Relaxed point defects in HfLiCu3S4 (P-43m)

Each is one defect in a periodic cell, named by the atoms that it adds and removes. Nearby atoms may have rearranged, and its site needn't be the most stable one. Unless it was free, the lattice is the bulk crystal's, which may come from another functional.

S in place of one Li atom (Cu18Hf6Li5S25, charge -2, atomic moments summing to 0.8 μB), loosely relaxed in r2SCAN:
54
Lattice="-5.5777 -5.5777 5.5777 -5.5777 5.5777 5.5777 -5.5777 0 -11.1554" pbc="T T T"
Cu -5.845 -0.103 -8.343
S -7.039 1.401 -7.028
S -9.704 -1.421 -6.881
Cu -11.126 -2.933 -5.579
Hf -5.556 0.301 -5.566
Hf -11.15 -0.105 -5.542
Cu -2.812 -0.008 -5.461
Cu -8.361 0.145 -5.549
S -9.851 1.354 -4.187
S -10.063 -4.368 -4.085
S -6.89 -0.807 -3.991
Cu -11.022 -0.233 -2.797
Li -8.4 2.882 -2.777
Cu -5.454 0.395 -2.705
Li -13.955 2.641 -2.706
S -12.812 0.761 -1.863
S -4.254 -1.296 -1.356
S -9.692 -1.208 -1.259
S -6.939 1.517 -1.245
S -9.882 4.234 -1.21
S -7.147 -4.014 -1.088
Cu -13.901 -0.666 -0.448
Hf -5.621 0.031 0.049
Cu -2.823 -0.025 0.002
Hf -11.364 0.249 0.027
Cu -10.888 -2.519 0.118
Cu -8.415 0.087 0.094
Cu -5.49 2.806 0.137
Cu -5.624 -2.769 0.156
Cu -10.977 3.125 0.521
S -12.818 1.967 0.999
S -12.577 -1.491 1.214
S -6.936 4.234 1.335
S -9.637 -4.029 1.406
S -4.187 1.31 1.44
S -6.932 -1.336 1.465
S -9.617 1.428 1.511
Cu -11.518 1.25 2.715
Cu -5.506 -0.075 2.849
Li -8.285 -2.736 2.906
Li -8.294 2.86 2.891
S -4.46 3.943 4.071
S -6.938 -4.299 4.19
S -6.998 1.219 4.245
S -9.712 -1.505 4.328
Hf -11.164 0.009 5.439
Cu -5.75 2.656 5.601
Hf -5.63 5.421 5.57
Cu -8.374 -0.185 5.668
S -6.895 -1.582 6.873
S -9.807 1.304 6.912
S -7.084 4.09 6.932
Li -8.374 -2.775 8.326
Cu -11.197 -0.025 8.298

S in place of one Cu atom (Cu17Hf6Li6S25, charge +1), loosely relaxed in r2SCAN:
54
Lattice="-5.5777 -5.5777 5.5777 -5.5777 5.5777 5.5777 -5.5777 0 -11.1554" pbc="T T T"
Cu -5.683 0.14 -8.316
S -6.96 1.424 -6.835
Cu -8.372 -0.014 -5.592
Cu -11.164 -2.744 -5.472
Hf -5.559 0.039 -5.522
S -9.775 1.426 -4.339
S -12.372 4.283 -4.268
S -6.939 -1.378 -4.217
S -4.137 1.351 -4.14
S -10.011 -3.957 -3.942
Li -13.883 -2.809 -2.834
Cu -5.578 -0.031 -2.761
Cu -11.027 0.135 -2.845
Li -8.395 -2.679 -2.694
Li -8.484 2.718 -2.696
S -12.305 1.625 -1.665
S -4.169 -1.365 -1.351
S -6.966 1.331 -1.352
S -9.764 4.323 -1.376
S -9.926 -1.292 -1.316
Hf -11.498 0.054 -0.073
Cu -11.123 2.829 -0.127
Cu -8.349 -5.54 -0.019
Cu -5.572 -2.799 -0.005
Cu -8.479 -0.002 0.014
Hf -5.576 -0.023 0.004
Cu -2.671 0.013 0.003
Cu -5.575 2.769 -0.013
Cu -11.016 -2.756 0.146
Hf -16.386 0.028 0.062
S -13.818 -1.043 0.163
S -4.184 1.349 1.344
S -9.921 1.359 1.27
S -6.987 4.179 1.33
S -6.98 -1.374 1.353
S -12.266 -1.559 1.707
Li -2.779 -2.685 2.675
Li -8.478 2.749 2.713
Cu -5.586 -0.023 2.761
Cu -11.034 0.064 2.814
Li -8.24 -2.84 2.875
S -4.456 4.066 3.901
S -7.024 1.344 4.136
S -9.763 -1.384 4.211
S -4.231 -1.371 4.206
S -12.506 1.382 4.193
S -6.796 -4.239 4.314
Cu -5.689 2.826 5.397
Hf -5.614 0.036 5.522
Hf -11.167 -0.026 5.569
Cu -8.394 0.024 5.595
S -9.824 1.366 6.947
S -6.968 -1.269 6.957
Cu -11.271 0.025 8.33

S in place of one Hf atom (Cu18Hf5Li6S25, charge -2), loosely relaxed in r2SCAN:
54
Lattice="-5.5777 -5.5777 5.5777 -5.5777 5.5777 5.5777 -5.5777 0 -11.1554" pbc="T T T"
S -7.044 -1.408 -9.523
Cu -5.633 0.116 -8.662
Li -8.461 -2.817 -8.242
S -6.915 1.457 -6.97
S -9.798 -1.27 -6.916
Hf -5.599 -0.041 -5.723
Cu -11.144 -2.838 -5.552
Cu -8.382 0.146 -5.647
Cu -10.771 3.332 -5.186
S -7.027 -1.356 -4.344
S -4.193 1.206 -4.268
S -9.794 -4.12 -4.213
S -12.453 -1.278 -4.172
S -9.758 1.486 -4.198
Cu -5.685 -0.141 -2.883
Li -8.428 -2.857 -2.836
Cu -11.131 0.086 -2.761
Li -8.29 2.774 -2.733
S -4.45 -1.592 -1.531
S -15.088 -1.383 -1.438
S -6.906 1.255 -1.401
S -12.514 1.391 -1.354
S -9.82 4.115 -1.447
S -9.807 -1.32 -1.344
Cu -14.294 0.306 -0.216
Hf -5.486 -0.102 -0.063
Cu -5.586 2.687 -0.066
Cu -8.392 5.347 -0.097
Cu -5.713 -2.884 -0.048
Cu -8.378 0.014 0.001
Cu -11.132 2.753 -0.015
Cu -11.068 -2.829 0.055
Hf -11.255 -0.039 0.066
Cu -2.297 0.405 0.37
S -7.064 3.958 1.206
S -6.948 -1.386 1.306
S -9.818 1.328 1.378
S -4.178 1.329 1.356
S -12.347 -1.522 1.527
Li -8.506 -2.776 2.678
Cu -5.628 -0.095 2.761
Cu -11.08 -0.077 2.877
Li -8.199 2.93 2.999
S -7.082 1.171 4.106
S -7.016 -3.875 4.164
S -9.787 -1.395 4.327
S -12.545 1.206 4.252
S -6.369 4.821 4.81
Cu -8.39 -0.049 5.64
Hf -5.596 0.114 5.572
Hf -11.2 -0.096 5.731
S -9.818 1.385 7.013
Li -8.288 -2.8 8.255
Cu -10.792 0.43 8.897

S in place of one Hf atom (Cu18Hf5Li6S25, charge -4), loosely relaxed in r2SCAN:
54
Lattice="-5.5777 -5.5777 5.5777 -5.5777 5.5777 5.5777 -5.5777 0 -11.1554" pbc="T T T"
Cu -5.198 -0.256 -8.827
S -6.997 1.606 -6.867
Hf -5.582 0.007 -5.887
Cu -8.355 0.164 -5.674
Cu -11.337 -3.143 -5.361
Cu -10.731 3.258 -5.062
S -6.953 -1.361 -4.494
S -4.176 1.21 -4.355
S -12.475 -1.307 -4.179
S -9.716 1.342 -4.191
S -9.768 -4.008 -4.021
S -12.443 3.953 -3.752
Cu -5.65 -0.12 -3.011
Li -8.2 -2.76 -2.807
Cu -11.066 0.001 -2.786
Li -8.188 2.661 -2.799
Li -14.051 2.635 -2.565
S -4.544 -1.723 -1.848
S -9.707 4.087 -1.495
S -6.771 1.216 -1.433
S -12.407 1.325 -1.403
S -9.711 -1.368 -1.349
Cu -5.667 -2.894 -0.176
Hf -5.155 -0.146 -0.144
Cu -2.55 0.918 -0.055
Cu -11.05 2.735 -0.104
Cu -8.384 5.37 -0.09
Hf -11.174 -0.065 0.031
Cu -8.23 -0.003 -0.041
Cu -15.334 0.113 -0.026
Cu -5.658 2.689 -0.045
Cu -11.063 -2.82 0.077
S -2.65 -1.332 0.169
S -6.755 -1.339 1.214
S -7.114 3.988 1.229
S -9.735 1.3 1.301
S -4.254 1.559 1.398
S -12.293 -1.496 1.54
Li -8.413 -2.613 2.595
Cu -5.544 0.045 2.697
Cu -10.999 -0.04 2.845
Li -6.989 3.647 3.732
S -6.913 -3.726 3.975
S -4.124 -1.175 4.119
S -7.045 1.175 4.084
S -4.507 4.127 4.095
S -12.53 1.182 4.217
S -9.783 -1.389 4.308
Hf -5.568 0.036 5.529
Cu -8.37 -0.023 5.607
Hf -11.194 -0.106 5.737
S -9.777 1.366 6.933
Li -8.43 -2.625 8.424
Cu -10.908 0.482 8.801

S in place of one Hf atom (Cu18Hf5Li6S25, charge -1, atomic moments summing to 0.8 μB), loosely relaxed in r2SCAN:
54
Lattice="-5.5777 -5.5777 5.5777 -5.5777 5.5777 5.5777 -5.5777 0 -11.1554" pbc="T T T"
S -6.984 -1.343 -9.529
Cu -5.545 0.097 -8.675
Li -8.451 -2.792 -8.271
S -6.905 1.47 -6.975
S -9.782 -1.272 -6.912
Hf -5.594 -0.023 -5.707
Cu -8.385 0.167 -5.643
Cu -11.141 -2.918 -5.519
Cu -10.813 3.4 -5.246
S -7.025 -1.335 -4.334
S -4.171 1.213 -4.261
S -9.748 -4.067 -4.16
S -12.457 -1.282 -4.16
S -9.795 1.531 -4.229
Cu -5.654 -0.14 -2.875
Li -8.354 -2.8 -2.763
Cu -11.145 0.104 -2.767
Li -8.286 2.764 -2.73
S -4.431 -1.61 -1.519
S -9.832 4.135 -1.464
S -15.082 -1.329 -1.398
S -9.807 -1.298 -1.352
S -6.886 1.262 -1.401
S -12.547 1.399 -1.351
Cu -14.344 0.33 -0.174
Hf -5.475 -0.108 -0.063
Cu -5.551 2.682 -0.063
Cu -8.389 5.346 -0.091
Cu -5.695 -2.888 -0.011
Cu -8.372 0.025 -0.009
Cu -11.166 2.767 -0.026
Cu -11.049 -2.817 0.058
Hf -11.261 -0.038 0.059
Cu -2.219 0.37 0.307
S -7.061 3.936 1.207
S -6.943 -1.37 1.322
S -4.12 1.306 1.333
S -9.83 1.339 1.365
S -12.345 -1.519 1.529
Li -8.505 -2.747 2.68
Cu -5.601 -0.079 2.761
Li -8.362 2.745 2.824
Cu -11.08 -0.071 2.882
S -7.074 1.181 4.114
S -6.983 -3.855 4.197
S -9.768 -1.378 4.334
S -12.533 1.213 4.269
S -6.585 4.591 4.616
Hf -5.6 0.099 5.567
Hf -11.207 -0.106 5.747
Cu -8.395 -0.022 5.668
S -9.845 1.358 7.075
Li -8.3 -2.794 8.272
Cu -10.86 0.375 8.992

S in place of one Hf atom (Cu18Hf5Li6S25, charge -3, atomic moments summing to 0.8 μB), loosely relaxed in r2SCAN:
54
Lattice="-5.5777 -5.5777 5.5777 -5.5777 5.5777 5.5777 -5.5777 0 -11.1554" pbc="T T T"
Cu -5.156 -0.22 -8.831
S -7.02 1.534 -6.878
Hf -5.589 -0.022 -5.848
Cu -8.363 0.082 -5.634
Cu -10.681 3.246 -5.048
S -6.947 -1.4 -4.457
S -4.184 1.202 -4.346
S -12.474 -1.279 -4.203
S -9.676 1.344 -4.16
S -9.82 -3.969 -4.098
S -12.409 3.968 -3.765
Cu -5.66 -0.127 -2.984
Li -8.249 -2.785 -2.82
Cu -11.053 -0.002 -2.778
Li -8.171 2.673 -2.768
Li -13.966 -2.61 -2.712
Li -14.045 2.642 -2.563
S -4.509 -1.689 -1.813
S -9.725 4.11 -1.517
S -6.779 1.207 -1.399
S -12.415 1.323 -1.416
S -9.728 -1.389 -1.347
Cu -5.655 -2.893 -0.193
Hf -5.201 -0.159 -0.118
Cu -15.342 0.127 -0.068
Cu -11.053 2.719 -0.118
Cu -8.383 5.388 -0.108
Hf -11.187 -0.074 0.026
Cu -8.248 -0.021 -0.027
Cu -2.567 1.043 0.025
Cu -5.64 2.689 -0.025
Cu -11.084 -2.841 0.061
S -2.559 -1.224 0.183
S -6.777 -1.379 1.23
S -7.105 4.015 1.226
S -9.739 1.296 1.298
S -12.305 -1.51 1.531
S -4.275 1.528 1.453
Li -8.45 -2.681 2.592
Cu -5.597 -0.018 2.725
Cu -10.996 -0.056 2.829
Li -6.978 3.631 3.707
S -6.91 -3.812 3.996
S -7.076 1.185 4.066
S -4.503 4.103 4.095
S -4.217 -1.27 4.214
S -12.522 1.19 4.192
S -9.779 -1.408 4.301
Cu -5.598 -2.883 5.572
Cu -8.38 -0.025 5.586
Hf -5.583 0.125 5.553
Hf -11.19 -0.098 5.705
S -9.777 1.382 6.922
Cu -10.887 0.451 8.763

S in place of one Hf atom (Cu18Hf5Li6S25, charge +1, atomic moments summing to 0.8 μB), loosely relaxed in r2SCAN:
54
Lattice="-5.5777 -5.5777 5.5777 -5.5777 5.5777 5.5777 -5.5777 0 -11.1554" pbc="T T T"
S -6.723 -1.097 -9.828
Cu -5.489 0.243 -8.516
S -6.964 1.393 -6.972
Hf -11.146 -0.133 -5.571
Cu -8.361 -0.026 -5.638
Hf -5.574 0.014 -5.619
Cu -11.029 2.641 -5.587
Cu -11.049 -3.033 -5.411
S -12.542 -1.44 -4.179
S -6.926 -1.352 -4.235
S -9.774 1.282 -4.215
S -4.218 1.374 -4.219
S -9.657 -4.093 -4.091
Cu -11.206 -0.021 -2.788
Cu -5.594 0.03 -2.802
Li -8.397 2.795 -2.809
Li -8.301 -2.705 -2.719
S -9.83 -1.355 -1.355
S -12.546 1.398 -1.398
S -6.983 1.375 -1.373
S -9.765 4.242 -1.396
S -4.214 -1.332 -1.341
S -15.395 -1.157 -1.12
Cu -8.357 -5.555 0.001
Cu -11.185 -2.769 0.02
Cu -5.58 -2.784 0.017
Hf -11.212 0.016 -0.001
Cu -8.417 -0.001 0.001
Hf -5.645 0.004 0.009
Cu -11.129 2.81 -0.032
Cu -5.592 2.794 -0.021
Cu -2.89 0.096 0.073
Cu -14.098 0.202 0.096
S -12.562 -1.351 1.377
S -6.974 -1.392 1.39
S -9.809 1.368 1.361
S -4.267 1.386 1.395
S -6.911 4.234 1.401
Li -8.388 -2.851 2.777
Cu -5.555 -0.061 2.799
Cu -11.16 -0.012 2.779
Li -8.388 2.76 2.783
Li -2.868 2.792 2.821
S -9.771 -1.389 4.194
S -4.182 -1.434 4.182
S -6.904 1.321 4.243
S -12.503 1.372 4.216
S -6.748 -4.273 4.429
S -6.396 4.745 4.823
Cu -8.349 -0.055 5.6
Hf -11.133 -0.001 5.558
S -9.737 1.372 6.928
Cu -11.024 0.026 8.308
Li -8.339 2.791 8.309

Li in place of one S atom (Cu18Hf6Li7S23, charge +3), loosely relaxed in r2SCAN:
54
Lattice="-5.5777 -5.5777 5.5777 -5.5777 5.5777 5.5777 -5.5777 0 -11.1554" pbc="T T T"
Cu -5.946 -0.434 -8.253
S -6.968 1.317 -7.057
Cu -8.369 -0.058 -5.567
Hf -11.135 0.011 -5.565
Hf -5.55 0.038 -5.584
Hf -11.066 -5.515 -5.517
S -6.944 -1.357 -4.257
S -9.741 1.391 -4.239
S -4.173 1.358 -4.201
Cu -5.563 0.002 -2.801
Cu -11.055 0.104 -2.767
Li -8.319 2.779 -2.763
Li -11.062 -2.738 -2.718
Li -7.478 -2.009 -1.995
S -4.223 -1.412 -1.403
S -9.734 -1.338 -1.353
S -12.553 1.318 -1.412
S -6.929 1.352 -1.373
S -9.836 4.2 -1.423
Cu -13.773 -0.425 -0.41
Cu -2.766 -0.067 -0.068
Cu -5.573 -2.838 -0.002
Hf -5.561 -0.036 -0.007
Hf -11.136 0.051 0.027
Cu -5.535 2.746 -0.008
Cu -11.182 2.821 -0.038
Cu -8.357 5.57 0.007
Cu -11.044 -2.732 0.128
Cu -8.327 0.109 0.094
S -12.538 -1.377 1.314
S -6.961 4.159 1.348
S -6.951 -1.392 1.359
S -4.173 1.306 1.355
S -9.796 1.428 1.374
Li -2.95 2.766 2.725
Li -8.386 -2.764 2.752
Cu -11.11 0.033 2.793
Cu -5.584 -0.043 2.792
Li -8.342 2.781 2.794
S -6.955 -4.368 4.174
S -9.775 -1.392 4.173
S -4.244 -1.422 4.205
S -12.544 1.314 4.184
S -6.924 1.347 4.198
S -4.335 4.189 4.176
Cu -5.938 -2.679 5.18
Cu -8.377 0.023 5.482
Cu -5.584 2.786 5.532
Hf -11.16 -0.054 5.563
S -6.954 4.166 6.78
S -6.938 -1.45 6.919
S -9.782 1.314 6.936
Li -8.426 2.733 8.324
Cu -11.207 -0.069 8.357

Li in place of one S atom (Cu18Hf6Li7S23, charge -1), loosely relaxed in r2SCAN:
54
Lattice="-5.5777 -5.5777 5.5777 -5.5777 5.5777 5.5777 -5.5777 0 -11.1554" pbc="T T T"
Cu -5.439 0.176 -8.38
S -9.677 -1.185 -7.052
S -6.907 1.458 -6.918
S -9.82 4.248 -6.881
Cu -9.751 -3.045 -5.768
Cu -8.354 0.07 -5.581
Hf -11.161 -0.09 -5.548
Hf -5.588 0.036 -5.541
Cu -2.808 0.015 -5.539
Hf -11.088 -5.394 -5.407
S -9.777 1.372 -4.262
S -6.977 -1.352 -4.22
S -4.209 1.365 -4.13
S -12.591 -1.236 -4.018
Li -10.939 -2.852 -3.081
Cu -5.659 -0.034 -2.767
Cu -11.013 0.069 -2.774
Li -8.41 2.784 -2.77
S -12.293 1.551 -1.531
S -4.311 -1.442 -1.392
S -9.789 4.283 -1.364
S -9.827 -1.346 -1.287
S -6.978 1.361 -1.337
Cu -14.183 0.584 -0.812
Cu -2.698 -0.295 -0.203
Cu -5.68 -2.795 0.01
Hf -11.283 0.032 0.016
Cu -8.416 0.011 0.039
Hf -5.578 -0.006 0.021
Cu -11.11 2.842 0.033
Cu -5.612 2.786 0.047
Cu -11.123 -2.75 0.125
S -6.986 -1.336 1.405
S -9.83 1.355 1.374
S -4.263 1.392 1.389
S -6.99 4.189 1.401
S -12.491 -1.37 1.507
Li -14.149 0.928 1.967
Li -2.785 -2.739 2.736
Cu -11.109 -0.027 2.83
Cu -5.64 0.114 2.802
Li -8.378 2.747 2.821
Li -8.342 -2.818 2.89
Li -2.935 2.819 2.85
S -7.031 -4.314 4.236
S -12.566 1.346 4.217
S -9.762 -1.343 4.299
S -6.966 1.342 4.296
Hf -11.196 -0.002 5.629
Cu -5.625 2.825 5.59
Cu -8.396 0.09 5.712
S -6.974 4.172 6.917
S -9.876 1.411 7
Cu -11.229 -0.039 8.468

Li in place of one S atom (Cu18Hf6Li7S23, charge -3), loosely relaxed in r2SCAN:
54
Lattice="-5.5777 -5.5777 5.5777 -5.5777 5.5777 5.5777 -5.5777 0 -11.1554" pbc="T T T"
Cu -4.265 0.037 -8.401
Li -8.364 -2.703 -8.329
S -7.198 1.732 -6.723
Hf -5.551 0.075 -6.036
Cu -8.391 0.141 -5.551
Cu -10.987 -2.757 -5.384
Hf -11.032 -5.355 -5.157
S -6.956 -1.309 -4.448
S -4.208 1.267 -4.352
Li -8.674 -3.51 -4.313
S -12.533 -1.274 -4.181
S -9.846 1.444 -4.201
Cu -5.633 -0.051 -3.009
Li -8.402 2.832 -2.869
Li -11.104 -3.294 -2.792
Cu -11.164 0.137 -2.772
S -4.278 -1.397 -1.512
S -9.863 -1.278 -1.382
S -6.94 1.347 -1.437
S -12.468 1.493 -1.399
S -15.428 -1.261 -1.233
S -9.493 3.953 -1.152
Cu -2.717 -0.146 -0.245
Cu -5.579 -2.806 -0.061
Cu -8.418 0.023 -0.056
Hf -5.574 -0.019 -0.084
Cu -11.042 -2.764 0.046
Hf -11.306 0.015 0.04
Cu -11.108 2.812 0.007
Cu -5.592 2.767 0.015
Cu -8.31 5.498 0.04
Cu -14.128 -0.557 0.819
S -6.973 -1.361 1.304
S -1.535 -1.392 1.273
S -4.241 1.342 1.325
S -9.809 1.318 1.369
S -6.9 4.172 1.447
S -12.226 -1.549 1.584
Cu -5.614 0.004 2.74
Li -8.412 2.781 2.72
Li -8.343 -2.918 2.804
Cu -11.023 -0.031 2.875
Li -3.023 2.933 2.864
S -7.005 1.401 4.141
S -4.268 -1.289 4.229
S -12.469 1.309 4.233
S -6.956 -4.212 4.251
S -9.716 -1.367 4.308
Cu -5.77 2.952 5.448
Cu -8.374 0.113 5.635
Hf -5.619 0.101 5.566
Hf -11.125 -0.007 5.676
S -9.796 1.446 6.977
Cu -11.238 -0.032 8.564

Li in place of one S atom (Cu18Hf6Li7S23, charge -2, atomic moments summing to 0.5 μB), loosely relaxed in r2SCAN:
54
Lattice="-5.5777 -5.5777 5.5777 -5.5777 5.5777 5.5777 -5.5777 0 -11.1554" pbc="T T T"
Li -8.366 -2.7 -8.35
S -7.152 1.68 -6.774
Hf -5.56 0.058 -5.939
Cu -8.394 0.142 -5.542
Cu -11.036 -2.757 -5.382
Hf -11.071 -5.363 -5.244
Li -8.63 -3.551 -4.468
S -6.947 -1.29 -4.41
S -4.208 1.28 -4.326
S -12.539 -1.279 -4.168
S -9.849 1.448 -4.192
Cu -5.624 -0.026 -2.964
Cu -9.775 5.535 -2.903
Li -11.034 -3.225 -2.803
Cu -11.19 0.135 -2.764
Li -8.383 2.79 -2.836
S -4.279 -1.385 -1.483
S -9.858 -1.284 -1.389
S -6.939 1.36 -1.416
S -12.519 1.481 -1.344
S -15.405 -1.264 -1.243
S -9.549 3.992 -1.186
Cu -2.733 -0.12 -0.215
Hf -5.578 -0.013 -0.063
Cu -11.05 -2.77 0.045
Cu -5.598 -2.798 -0.046
Hf -11.282 0.007 0.034
Cu -8.412 0.023 -0.047
Cu -11.127 2.801 0.029
Cu -5.574 2.777 0.026
Cu -8.322 5.499 0.046
Cu -14.174 -0.677 0.71
S -6.972 -1.35 1.322
S -1.502 -1.359 1.286
S -4.233 1.338 1.336
S -9.805 1.328 1.368
S -6.898 4.182 1.454
S -12.265 -1.531 1.564
Li -8.409 2.789 2.744
Li -8.351 -2.868 2.796
Cu -5.607 0.008 2.761
Li -3.003 2.911 2.828
Cu -11.049 -0.012 2.868
S -6.968 -4.205 4.232
S -12.488 1.315 4.233
S -6.99 1.412 4.165
S -9.724 -1.357 4.294
S -4.26 -1.309 4.255
Cu -5.723 2.939 5.499
Cu -8.38 0.115 5.629
Hf -5.619 0.092 5.582
Hf -11.135 -0.002 5.665
S -9.806 1.44 6.988
Cu -11.22 -0.002 8.538

Cu in place of one S atom (Cu19Hf6Li6S23, charge +3), loosely relaxed in r2SCAN:
54
Lattice="-5.5777 -5.5777 5.5777 -5.5777 5.5777 5.5777 -5.5777 0 -11.1554" pbc="T T T"
Cu -5.851 -0.275 -8.3
S -6.867 1.436 -7.071
S -9.844 -1.419 -6.875
Hf -5.576 0.038 -5.566
Cu -2.797 -0.007 -5.571
Cu -11.105 2.827 -5.59
Hf -11.064 -5.432 -5.456
Cu -8.509 -0.323 -5.235
S -6.866 -1.425 -4.197
S -9.754 1.345 -4.201
S -4.186 1.365 -4.224
S -12.476 -1.455 -4.144
Cu -11.618 -3.357 -3.384
Cu -11.08 -0.039 -2.768
Cu -5.517 0.016 -2.783
Li -8.305 2.791 -2.754
Li -7.557 -2.067 -1.993
S -4.198 -1.401 -1.388
S -12.519 1.309 -1.409
S -6.892 1.368 -1.366
S -9.844 4.223 -1.409
S -9.729 -1.347 -1.348
Cu -13.739 -0.385 -0.355
Cu -2.735 -0.086 -0.072
Cu -11.084 -2.758 -0.016
Cu -5.558 -2.827 -0.002
Hf -11.098 0.039 0.037
Hf -5.54 -0.022 0.004
Cu -8.315 0.065 0.039
Cu -11.139 2.803 -0.042
Cu -5.5 2.759 0.012
S -12.509 -1.39 1.323
S -6.919 -1.384 1.37
S -4.133 1.305 1.361
S -9.752 1.428 1.377
S -6.942 4.159 1.369
Li -8.396 -2.753 2.737
Cu -5.545 -0.029 2.798
Cu -11.095 0.055 2.804
Li -8.364 2.819 2.767
Li -3.058 2.84 2.774
S -6.847 1.447 4.133
S -6.949 -4.347 4.169
S -9.75 -1.341 4.176
S -12.536 1.305 4.2
S -4.305 4.258 4.234
Cu -8.473 0.332 5.235
Cu -5.912 -2.707 5.298
Hf -11.161 -0.049 5.588
Hf -5.618 0.049 5.601
S -6.915 4.178 6.817
S -9.765 1.349 6.923
Cu -11.198 -0.064 8.382
Li -8.401 2.747 8.368

Cu in place of one S atom (Cu19Hf6Li6S23, charge -1), loosely relaxed in r2SCAN:
54
Lattice="-5.5777 -5.5777 5.5777 -5.5777 5.5777 5.5777 -5.5777 0 -11.1554" pbc="T T T"
S -6.898 -1.331 -9.746
Cu -5.683 0.326 -8.34
Li -8.487 2.781 -8.244
S -9.617 -1.136 -7.107
S -6.968 1.507 -6.767
S -9.807 4.243 -6.842
Cu -9.767 -2.99 -5.838
Cu -2.812 -0.011 -5.591
Hf -11.142 -0.177 -5.522
Hf -5.601 0.019 -5.528
Cu -8.355 0.055 -5.534
Cu -11.164 2.809 -5.479
Hf -11.088 -5.331 -5.446
S -6.959 -1.434 -4.213
S -9.791 1.291 -4.205
S -4.182 1.292 -4.111
S -12.629 -1.274 -3.985
Cu -11.274 -3.112 -3.876
Li -8.64 -3.659 -3.475
Cu -5.615 -0.114 -2.755
Li -8.397 2.793 -2.771
Cu -10.994 -0.071 -2.742
S -12.281 1.486 -1.546
S -9.831 4.359 -1.466
S -6.965 1.321 -1.362
S -4.267 -1.464 -1.321
S -9.793 -1.398 -1.234
Cu -14.166 0.588 -0.765
Cu -2.756 -0.177 -0.025
Hf -11.255 0.003 0.037
Hf -5.591 -0.027 0.032
Cu -11.095 2.826 -0.044
Cu -5.58 2.763 -0.018
Cu -5.658 -2.815 0.058
Cu -8.414 -0.007 0.052
Cu -11.081 -2.767 0.212
S -4.211 1.375 1.349
S -6.971 -1.341 1.447
S -9.815 1.38 1.366
S -6.983 4.131 1.357
S -12.451 -1.387 1.532
Cu -11.102 0.002 2.834
Cu -5.593 0.138 2.819
Li -8.357 -2.83 2.867
Li -8.358 2.718 2.853
S -7.065 -4.395 4.164
S -12.551 1.355 4.232
S -9.749 -1.34 4.28
S -6.917 1.329 4.344
Hf -11.191 -0.018 5.626
Cu -8.387 0.069 5.681
S -9.858 1.362 7.017
Li -8.323 2.821 8.304
Cu -11.239 -0.148 8.453

Cu in place of one S atom (Cu19Hf6Li6S23, charge -3), loosely relaxed in r2SCAN:
54
Lattice="-5.5777 -5.5777 5.5777 -5.5777 5.5777 5.5777 -5.5777 0 -11.1554" pbc="T T T"
Li -8.363 -2.711 -8.315
S -9.867 -1.381 -6.859
S -7.222 1.745 -6.699
Hf -5.544 0.061 -6.032
Cu -8.393 0.083 -5.556
Hf -11.075 -5.405 -5.135
Cu -11.358 -2.786 -4.998
S -6.929 -1.279 -4.414
S -4.19 1.311 -4.398
S -9.827 1.456 -4.246
Li -9.009 -3.483 -3.779
Cu -5.605 0.018 -3.021
Cu -11.375 -4.059 -2.874
Li -8.37 2.865 -2.919
Cu -11.175 0.224 -2.781
Cu -9.787 5.359 -2.839
S -4.279 -1.366 -1.544
S -9.797 -1.221 -1.449
S -6.886 1.403 -1.446
S -15.385 -1.22 -1.262
S -12.484 1.501 -1.334
S -9.464 3.918 -1.116
Cu -2.721 -0.157 -0.25
Cu -5.609 -2.778 -0.112
Cu -10.999 -2.736 -0.068
Hf -5.551 0.004 -0.1
Cu -8.372 0.068 -0.099
Hf -11.205 0.041 0.004
Cu -5.528 2.793 0.033
Cu -8.303 5.499 0.043
Cu -11.113 2.829 0.066
Cu -14.109 -0.475 0.709
S -6.961 -1.347 1.271
S -4.203 1.318 1.331
S -9.757 1.348 1.384
S -12.22 -1.498 1.491
S -6.861 4.205 1.453
Cu -5.567 -0.056 2.734
Li -8.37 2.814 2.731
Li -8.322 -2.901 2.788
Cu -11.016 -0.021 2.845
S -6.931 1.405 4.078
S -12.483 1.314 4.192
S -6.945 -4.201 4.283
S -9.697 -1.335 4.289
Cu -5.669 2.923 5.405
Hf -5.622 0.086 5.563
Cu -8.382 0.25 5.567
Hf -11.125 0.022 5.651
S -7.113 4.095 6.78
S -9.821 1.517 6.933
S -7.086 -1.064 7.021
Li -8.463 -2.621 8.387
Cu -11.214 0.013 8.566

Cu in place of one S atom (Cu19Hf6Li6S23, charge +2, atomic moments summing to 0.7 μB), loosely relaxed in r2SCAN:
54
Lattice="-5.5777 -5.5777 5.5777 -5.5777 5.5777 5.5777 -5.5777 0 -11.1554" pbc="T T T"
Cu -5.797 -0.267 -8.315
S -6.849 1.475 -7.078
Hf -5.594 0.051 -5.592
Cu -11.118 2.82 -5.585
Hf -11.122 -5.46 -5.472
Cu -8.514 -0.289 -5.289
S -6.892 -1.401 -4.212
S -9.77 1.342 -4.2
S -4.193 1.365 -4.222
S -12.445 -1.483 -4.106
Cu -11.443 -3.472 -3.479
Cu -11.08 -0.045 -2.762
Cu -5.539 0.017 -2.793
Li -8.329 2.794 -2.776
Li -7.574 -2.071 -2.018
S -4.222 -1.395 -1.391
S -12.508 1.319 -1.399
S -6.906 1.376 -1.369
S -9.838 4.21 -1.394
S -9.722 -1.333 -1.333
Cu -13.724 -0.386 -0.369
Cu -2.76 -0.072 -0.061
Cu -11.082 -2.751 -0.016
Cu -5.581 -2.818 -0.005
Hf -11.094 0.045 0.041
Hf -5.552 -0.011 0.005
Cu -8.319 0.067 0.047
Cu -11.137 2.811 -0.023
Cu -5.517 2.767 0.01
Cu -8.39 5.554 0.01
S -12.501 -1.383 1.331
S -6.927 -1.372 1.377
S -4.148 1.328 1.358
S -9.755 1.43 1.397
S -6.953 4.158 1.369
Li -8.39 -2.765 2.755
Cu -11.11 0.048 2.811
Cu -5.541 -0.004 2.797
Li -8.363 2.821 2.788
Li -2.968 2.818 2.799
S -6.865 1.439 4.144
S -6.971 -4.326 4.153
S -9.761 -1.339 4.184
S -12.551 1.308 4.208
S -4.287 4.241 4.232
S -4.265 -1.397 4.251
Cu -8.488 0.326 5.248
Cu -5.823 -2.73 5.319
Hf -11.174 -0.04 5.597
Hf -5.637 0.022 5.611
S -6.952 4.153 6.839
S -9.781 1.361 6.922
Cu -11.196 -0.064 8.389
Li -8.397 2.75 8.376
